Relaxed structures from a DFT study of interstitial Cu at the 30° Shockley partial in Si (Fd-3m)

They can include metastable forms and reference structures, such as a clean host or a free molecule. Learned potentials proposed many of the starting structures, and made any amorphous part.

The defect in the dipole's cell (CuSi576, charge -3), relaxed in r2SCAN:
577
Lattice="20.5541 -18.8822 0.9265 19.5229 18.8822 -0.7957 0 0 15.3992" pbc="T T T"
Si 11.986 9.031 -0.323
Si 27.564 9.823 -0.266
Si 16.491 5.888 -0.16
Si 25.375 6.67 -0.182
Si 25.357 9.019 -0.187
Si 14.226 9.813 -0.208
Si 14.252 12.18 -0.183
Si 21.01 2.74 -0.056
Si 16.545 3.532 -0.092
Si 23.219 3.53 -0.082
Si 23.164 5.882 -0.134
Si 18.716 6.669 -0.132
Si 18.698 9.025 -0.145
Si 20.923 9.807 -0.139
Si 20.933 12.163 -0.107
Si 23.154 12.948 -0.132
Si 16.493 12.957 -0.117
Si 23.191 15.304 -0.062
Si 16.557 15.317 -0.038
Si 18.799 16.106 -0.013
Si 12.382 -0.415 0.147
Si 18.913 -0.401 0.079
Si 14.553 0.388 0.073
Si 21.117 0.386 0.056
Si 25.755 -2.747 0.24
Si 12.429 -2.781 0.274
Si 28.08 -6.668 0.396
Si 10.288 -6.035 0.44
Si 10.288 -3.726 0.442
Si 30.319 -3.446 0.432
Si 30.312 -5.845 0.517
Si 8.048 -6.727 0.558
Si 5.876 -2.775 0.675
Si 32.558 -2.701 0.79
Si 5.954 -0.394 0.852
Si 3.789 0.407 0.944
Si 39.551 -0.409 1.074
Si 37.361 0.394 1.125
Si 32.752 -0.375 1.216
Si 4.065 2.762 1.166
Si 6.334 3.529 1.248
Si 6.379 5.894 1.322
Si 33.112 3.604 1.437
Si 33.13 5.943 1.48
Si 8.627 6.651 1.515
Si 28.696 6.713 1.604
Si 28.686 9.053 1.63
Si 10.876 9.841 1.579
Si 9.19 -0.624 1.723
Si 10.949 2.693 1.676
Si 30.901 2.864 1.65
Si 13.13 5.88 1.675
Si 26.498 5.895 1.731
Si 15.348 9.032 1.729
Si 24.248 9.799 1.747
Si 24.341 2.743 1.842
Si 13.172 3.517 1.758
Si 26.541 3.541 1.78
Si 19.833 5.881 1.801
Si 15.36 6.67 1.75
Si 22.051 6.664 1.792
Si 22.03 9.017 1.782
Si 17.581 9.812 1.777
Si 24.251 12.148 1.775
Si 17.6 12.172 1.809
Si 19.831 12.953 1.828
Si 28.821 -0.386 1.93
Si 24.468 0.389 1.934
Si 17.672 2.742 1.854
Si 19.889 3.527 1.859
Si 19.886 15.311 1.904
Si 22.112 16.105 1.888
Si 15.599 -0.403 2.044
Si 22.265 -0.401 1.974
Si 11.251 0.368 2.045
Si 17.803 0.39 2.002
Si 17.962 -16.117 2.098
Si 20.188 -15.321 2.082
Si 20.18 -3.538 2.116
Si 15.731 -2.757 2.135
Si 22.397 -2.754 2.118
Si 20.241 -12.964 2.155
Si 15.82 -12.16 2.206
Si 22.471 -12.18 2.172
Si 15.824 -9.812 2.234
Si 22.489 -9.82 2.201
Si 18.04 -9.029 2.198
Si 24.721 -9.041 2.247
Si 18.02 -6.677 2.187
Si 24.711 -6.678 2.224
Si 13.575 -5.909 2.25
Si 20.236 -5.892 2.175
Si 13.533 -3.556 2.2
Si 26.9 -3.525 2.207
Si 26.941 -5.887 2.295
Si 9.172 -2.884 2.333
Si 29.125 -2.708 2.292
Si 30.872 0.605 2.272
Si 29.199 -9.849 2.397
Si 11.386 -9.065 2.35
Si 11.377 -6.727 2.376
Si 31.452 -6.664 2.462
Si 6.94 -5.957 2.502
Si 6.963 -3.618 2.55
Si 33.694 -5.899 2.657
Si 33.746 -3.53 2.71
Si 7.258 0.363 2.702
Si 36.01 -2.77 2.82
Si 2.719 -0.408 2.864
Si 0.528 0.397 2.916
Si 36.263 -0.413 3.031
Si 34.096 0.401 3.103
Si 7.48 2.705 3.155
Si 34.201 2.77 3.316
Si 32.024 6.716 3.423
Si 9.751 3.435 3.535
Si 29.787 3.713 3.539
Si 9.752 5.825 3.473
Si 29.784 6.022 3.541
Si 11.988 9.028 3.53
Si 11.987 6.65 3.576
Si 14.225 9.818 3.644
Si 27.577 9.811 3.582
Si 14.313 2.733 3.723
Si 27.647 2.766 3.706
Si 16.486 5.883 3.69
Si 23.174 5.882 3.714
Si 18.712 6.667 3.718
Si 25.386 6.673 3.664
Si 18.698 9.024 3.704
Si 25.363 9.023 3.661
Si 20.923 9.807 3.711
Si 14.243 12.188 3.667
Si 20.94 12.165 3.741
Si 16.487 12.959 3.737
Si 23.163 12.951 3.716
Si 27.693 0.397 3.832
Si 21.018 2.741 3.791
Si 16.538 3.525 3.759
Si 23.226 3.528 3.766
Si 16.548 15.319 3.815
Si 23.215 15.308 3.784
Si 18.787 16.106 3.844
Si 18.952 -0.398 3.919
Si 25.519 -0.399 3.905
Si 21.155 0.389 3.897
Si 21.276 -16.117 3.999
Si 16.882 -15.309 4.047
Si 23.518 -15.323 4.025
Si 19.059 -2.752 4.031
Si 14.444 0.385 3.952
Si 16.919 -12.955 4.113
Si 23.578 -12.963 4.1
Si 19.139 -12.171 4.089
Si 19.15 -9.816 4.12
Si 21.373 -9.034 4.124
Si 21.354 -6.678 4.109
Si 16.907 -5.895 4.113
Si 23.579 -5.898 4.134
Si 16.852 -3.543 4.059
Si 23.526 -3.542 4.065
Si 12.421 -2.777 4.131
Si 25.746 -2.746 4.099
Si 12.232 -0.432 4.052
Si 25.821 -12.188 4.164
Si 12.508 -9.834 4.247
Si 25.846 -9.82 4.185
Si 14.714 -9.032 4.169
Si 14.697 -6.683 4.163
Si 28.092 -6.655 4.246
Si 28.086 -9.035 4.296
Si 10.245 -5.915 4.297
Si 30.332 -5.836 4.345
Si 10.229 -3.553 4.306
Si 30.345 -3.448 4.276
Si 8.045 -6.725 4.409
Si 5.919 -2.794 4.518
Si 32.633 -2.728 4.637
Si 6.134 -0.432 4.642
Si 3.926 0.389 4.75
Si 30.926 0.616 4.725
Si 32.983 -0.396 5.011
Si 39.486 -0.408 4.957
Si 37.289 0.394 5.012
Si 4.085 2.754 5.006
Si 6.349 3.519 5.081
Si 6.388 5.888 5.163
Si 33.129 3.618 5.254
Si 33.137 5.954 5.327
Si 30.928 2.868 5.373
Si 8.633 6.651 5.36
Si 10.872 9.847 5.427
Si 10.922 2.678 5.543
Si 13.121 5.868 5.528
Si 28.689 6.725 5.5
Si 28.684 9.061 5.503
Si 13.157 3.501 5.613
Si 26.534 3.545 5.63
Si 19.835 5.882 5.648
Si 26.493 5.899 5.587
Si 15.355 6.661 5.6
Si 22.053 6.663 5.638
Si 15.348 9.025 5.577
Si 22.03 9.016 5.63
Si 17.581 9.808 5.626
Si 24.247 9.798 5.595
Si 24.247 12.146 5.629
Si 28.976 -0.355 5.692
Si 17.677 2.743 5.7
Si 24.336 2.745 5.7
Si 19.892 3.528 5.706
Si 17.602 12.168 5.655
Si 19.835 12.953 5.674
Si 19.894 15.311 5.747
Si 22.123 16.106 5.729
Si 15.63 -0.404 5.85
Si 17.825 0.391 5.825
Si 24.44 0.392 5.827
Si 20.18 -15.321 5.939
Si 22.244 -0.402 5.851
Si 17.951 -16.119 5.955
Si 20.237 -12.963 6.008
Si 22.467 -12.175 6.025
Si 18.041 -9.027 6.05
Si 18.018 -6.675 6.041
Si 20.234 -5.892 6.028
Si 13.539 -3.559 6.048
Si 20.176 -3.538 5.968
Si 15.735 -2.757 5.977
Si 22.391 -2.755 5.971
Si 11.098 0.348 5.994
Si 15.825 -12.155 6.053
Si 15.825 -9.807 6.085
Si 22.49 -9.815 6.052
Si 24.724 -9.033 6.099
Si 24.717 -6.67 6.074
Si 13.579 -5.911 6.092
Si 26.951 -5.876 6.144
Si 26.916 -3.508 6.058
Si 29.154 -2.688 6.127
Si 29.199 -9.849 6.247
Si 11.386 -9.068 6.176
Si 11.381 -6.731 6.177
Si 31.439 -6.653 6.314
Si 9.146 -2.873 6.312
Si 6.935 -5.961 6.357
Si 6.946 -3.623 6.43
Si 33.685 -5.892 6.513
Si 33.722 -3.523 6.59
Si 35.988 -2.765 6.673
Si 2.776 -0.406 6.66
Si 0.58 0.396 6.723
Si 7.097 0.392 6.656
Si 36.15 -0.4 6.929
Si 9.148 -0.62 6.967
Si 33.942 0.417 7.03
Si 7.451 2.723 7.025
Si 34.154 2.78 7.163
Si 9.745 5.832 7.326
Si 32.026 6.719 7.273
Si 9.736 3.445 7.391
Si 29.84 3.558 7.368
Si 29.823 5.915 7.381
Si 11.982 6.653 7.424
Si 11.986 9.032 7.377
Si 27.563 9.824 7.434
Si 27.653 2.767 7.549
Si 16.491 5.887 7.539
Si 25.374 6.674 7.515
Si 25.357 9.022 7.511
Si 14.226 9.813 7.489
Si 14.249 12.181 7.514
Si 27.842 0.419 7.635
Si 14.326 2.733 7.569
Si 21.01 2.74 7.643
Si 16.545 3.531 7.607
Si 23.219 3.53 7.618
Si 23.165 5.882 7.565
Si 18.717 6.669 7.567
Si 18.699 9.025 7.554
Si 20.923 9.806 7.56
Si 20.934 12.163 7.592
Si 23.155 12.948 7.568
Si 16.492 12.956 7.581
Si 23.194 15.304 7.639
Si 25.629 -0.393 7.727
Si 16.55 15.316 7.659
Si 18.795 16.106 7.684
Si 21.288 -16.118 7.842
Si 12.383 -0.415 7.847
Si 18.912 -0.401 7.778
Si 14.553 0.388 7.772
Si 21.116 0.386 7.757
Si 16.858 -15.32 7.9
Si 23.53 -15.326 7.866
Si 23.583 -12.966 7.944
Si 19.132 -12.176 7.941
Si 16.843 -3.541 7.91
Si 23.531 -3.535 7.911
Si 19.049 -2.753 7.882
Si 25.755 -2.743 7.947
Si 16.908 -12.962 7.966
Si 25.826 -12.194 8.009
Si 19.148 -9.819 7.97
Si 25.847 -9.824 8.033
Si 14.709 -9.034 8.02
Si 21.373 -9.034 7.974
Si 14.686 -6.685 8.016
Si 21.358 -6.676 7.958
Si 16.898 -5.894 7.965
Si 23.584 -5.893 7.984
Si 12.429 -2.781 7.974
Si 12.493 -9.817 8.098
Si 28.084 -9.036 8.146
Si 28.085 -6.656 8.1
Si 10.289 -6.035 8.14
Si 10.289 -3.726 8.142
Si 30.32 -3.438 8.142
Si 30.32 -5.83 8.203
Si 8.048 -6.726 8.258
Si 5.879 -2.776 8.376
Si 32.594 -2.714 8.521
Si 5.956 -0.395 8.551
Si 3.792 0.407 8.642
Si 39.544 -0.408 8.769
Si 37.35 0.394 8.822
Si 4.066 2.762 8.866
Si 6.335 3.529 8.947
Si 32.821 -0.373 8.972
Si 6.379 5.894 9.021
Si 33.11 3.606 9.131
Si 33.131 5.945 9.179
Si 8.627 6.652 9.215
Si 30.896 2.882 9.335
Si 28.694 6.719 9.306
Si 28.685 9.056 9.332
Si 10.871 9.846 9.276
Si 9.19 -0.624 9.423
Si 10.949 2.693 9.376
Si 13.13 5.88 9.374
Si 26.496 5.901 9.427
Si 15.36 6.67 9.449
Si 15.348 9.032 9.428
Si 24.248 9.799 9.447
Si 24.343 2.745 9.542
Si 13.172 3.518 9.457
Si 26.539 3.55 9.477
Si 19.833 5.881 9.501
Si 22.051 6.664 9.492
Si 22.031 9.017 9.482
Si 17.581 9.811 9.476
Si 24.251 12.148 9.475
Si 17.599 12.171 9.509
Si 19.83 12.953 9.526
Si 28.827 -0.368 9.645
Si 24.475 0.39 9.636
Si 17.672 2.742 9.554
Si 19.889 3.527 9.559
Si 19.882 15.311 9.602
Si 22.11 16.105 9.586
Si 15.598 -0.403 9.743
Si 22.268 -0.4 9.672
Si 11.251 0.368 9.744
Si 17.801 0.39 9.701
Si 17.96 -16.119 9.797
Si 20.187 -15.322 9.781
Si 20.177 -3.537 9.813
Si 15.73 -2.756 9.835
Si 22.391 -2.753 9.815
Si 20.241 -12.965 9.854
Si 15.821 -12.159 9.906
Si 22.471 -12.18 9.871
Si 15.824 -9.81 9.934
Si 22.489 -9.82 9.901
Si 18.04 -9.028 9.898
Si 24.721 -9.039 9.947
Si 18.02 -6.676 9.886
Si 24.71 -6.677 9.924
Si 20.236 -5.891 9.875
Si 13.533 -3.556 9.9
Si 26.894 -3.52 9.913
Si 30.893 0.627 9.933
Si 13.575 -5.908 9.95
Si 26.94 -5.884 10
Si 9.174 -2.885 10.034
Si 29.117 -2.698 10.002
Si 29.197 -9.848 10.099
Si 11.386 -9.064 10.051
Si 11.377 -6.725 10.076
Si 31.441 -6.654 10.163
Si 6.941 -5.957 10.202
Si 6.964 -3.618 10.251
Si 33.69 -5.901 10.356
Si 33.726 -3.535 10.439
Si 7.258 0.363 10.402
Si 35.999 -2.773 10.517
Si 2.72 -0.408 10.559
Si 0.531 0.396 10.61
Si 36.271 -0.417 10.741
Si 34.104 0.378 10.838
Si 7.48 2.704 10.855
Si 34.192 2.759 11.006
Si 32.025 6.715 11.124
Si 9.751 3.435 11.235
Si 29.788 3.712 11.235
Si 9.751 5.826 11.172
Si 29.784 6.021 11.24
Si 11.985 9.032 11.228
Si 11.985 6.653 11.273
Si 14.224 9.817 11.342
Si 27.578 9.81 11.285
Si 14.312 2.734 11.422
Si 27.643 2.776 11.401
Si 16.486 5.884 11.39
Si 23.174 5.882 11.414
Si 18.712 6.667 11.418
Si 25.385 6.674 11.364
Si 18.697 9.024 11.404
Si 25.363 9.024 11.361
Si 20.923 9.807 11.41
Si 14.242 12.185 11.37
Si 20.939 12.165 11.44
Si 23.162 12.95 11.416
Si 16.486 12.957 11.437
Si 27.698 0.418 11.543
Si 21.018 2.741 11.491
Si 16.537 3.526 11.459
Si 23.227 3.528 11.465
Si 16.538 15.316 11.518
Si 23.213 15.308 11.483
Si 18.78 16.106 11.54
Si 18.951 -0.399 11.617
Si 25.527 -0.395 11.605
Si 21.154 0.388 11.594
Si 21.275 -16.118 11.698
Si 16.876 -15.316 11.744
Si 23.518 -15.324 11.724
Si 19.059 -2.752 11.73
Si 14.444 0.385 11.652
Si 16.916 -12.96 11.813
Si 23.578 -12.964 11.799
Si 19.137 -12.175 11.789
Si 19.148 -9.818 11.819
Si 21.372 -9.035 11.823
Si 21.354 -6.678 11.807
Si 16.907 -5.895 11.813
Si 23.578 -5.897 11.835
Si 16.852 -3.543 11.758
Si 23.52 -3.539 11.759
Si 12.422 -2.776 11.831
Si 25.734 -2.741 11.8
Si 12.232 -0.431 11.752
Si 25.82 -12.189 11.864
Si 12.509 -9.835 11.947
Si 25.845 -9.821 11.885
Si 14.715 -9.031 11.869
Si 14.697 -6.683 11.863
Si 28.083 -9.035 11.998
Si 28.088 -6.656 11.95
Si 10.245 -5.915 11.998
Si 10.23 -3.553 12.007
Si 30.325 -3.451 11.983
Si 8.045 -6.726 12.11
Si 30.324 -5.836 12.054
Si 5.917 -2.794 12.217
Si 6.133 -0.432 12.341
Si 32.604 -2.733 12.373
Si 3.925 0.389 12.448
Si 30.932 0.613 12.392
Si 39.496 -0.408 12.652
Si 37.305 0.393 12.715
Si 4.085 2.754 12.705
Si 32.958 -0.419 12.762
Si 6.348 3.518 12.78
Si 6.387 5.887 12.862
Si 33.13 3.608 12.954
Si 33.138 5.946 13.025
Si 30.929 2.859 13.068
Si 8.632 6.65 13.06
Si 10.87 9.849 13.127
Si 10.921 2.678 13.243
Si 13.12 5.87 13.226
Si 28.692 6.718 13.203
Si 28.686 9.055 13.205
Si 13.156 3.502 13.312
Si 26.535 3.548 13.33
Si 19.835 5.882 13.348
Si 26.492 5.899 13.287
Si 15.354 6.663 13.299
Si 22.053 6.664 13.337
Si 15.346 9.026 13.277
Si 22.03 9.016 13.33
Si 17.581 9.807 13.326
Si 24.247 9.796 13.296
Si 24.246 12.145 13.329
Si 29.006 -0.359 13.423
Si 17.676 2.744 13.4
Si 24.337 2.745 13.399
Si 19.892 3.528 13.405
Si 17.602 12.167 13.356
Si 19.834 12.952 13.373
Si 19.889 15.31 13.444
Si 22.119 16.106 13.426
Si 15.63 -0.404 13.549
Si 22.242 -0.403 13.547
Si 17.825 0.391 13.524
Si 24.436 0.391 13.522
Si 20.179 -15.322 13.637
Si 17.951 -16.119 13.654
Si 20.236 -12.964 13.707
Si 22.466 -12.177 13.724
Si 18.041 -9.028 13.749
Si 18.018 -6.676 13.74
Si 20.234 -5.893 13.727
Si 13.54 -3.559 13.748
Si 20.176 -3.539 13.667
Si 26.908 -3.51 13.746
Si 15.736 -2.757 13.677
Si 22.391 -2.755 13.67
Si 11.098 0.348 13.694
Si 15.825 -12.158 13.752
Si 15.825 -9.809 13.784
Si 22.489 -9.818 13.751
Si 24.721 -9.035 13.798
Si 24.716 -6.672 13.774
Si 13.58 -5.911 13.792
Si 26.945 -5.878 13.847
Si 29.159 -2.694 13.845
Si 29.199 -9.85 13.946
Si 11.387 -9.069 13.875
Si 11.381 -6.732 13.877
Si 31.437 -6.653 14.024
Si 9.145 -2.872 14.012
Si 6.934 -5.96 14.057
Si 6.944 -3.623 14.129
Si 33.688 -5.899 14.219
Si 33.724 -3.533 14.298
Si 35.987 -2.766 14.38
Si 2.775 -0.406 14.359
Si 0.582 0.395 14.424
Si 7.094 0.392 14.355
Cu 31.117 -1.089 14.625
Si 36.171 -0.403 14.63
Si 9.147 -0.619 14.666
Si 33.964 0.417 14.744
Si 7.451 2.723 14.725
Si 34.156 2.782 14.868
Si 9.745 5.832 15.026
Si 32.026 6.713 14.972
Si 9.735 3.445 15.091
Si 29.845 3.533 15.075
Si 29.827 5.897 15.083
Si 11.982 6.653 15.124
Si 27.651 2.76 15.247
Si 27.825 0.413 15.332
Si 14.326 2.734 15.268
Si 25.615 -0.397 15.421
Si 21.287 -16.118 15.542
Si 16.859 -15.319 15.6
Si 23.528 -15.327 15.565
Si 23.582 -12.968 15.642
Si 19.132 -12.176 15.64
Si 16.844 -3.541 15.611
Si 23.532 -3.537 15.611
Si 19.052 -2.753 15.582
Si 16.909 -12.962 15.665
Si 25.824 -12.197 15.708
Si 19.149 -9.819 15.67
Si 25.845 -9.83 15.732
Si 14.708 -9.036 15.719
Si 21.373 -9.035 15.674
Si 14.687 -6.687 15.715
Si 21.358 -6.677 15.657
Si 16.898 -5.895 15.664
Si 23.583 -5.895 15.683
Si 12.493 -9.822 15.796
Si 28.079 -9.042 15.844
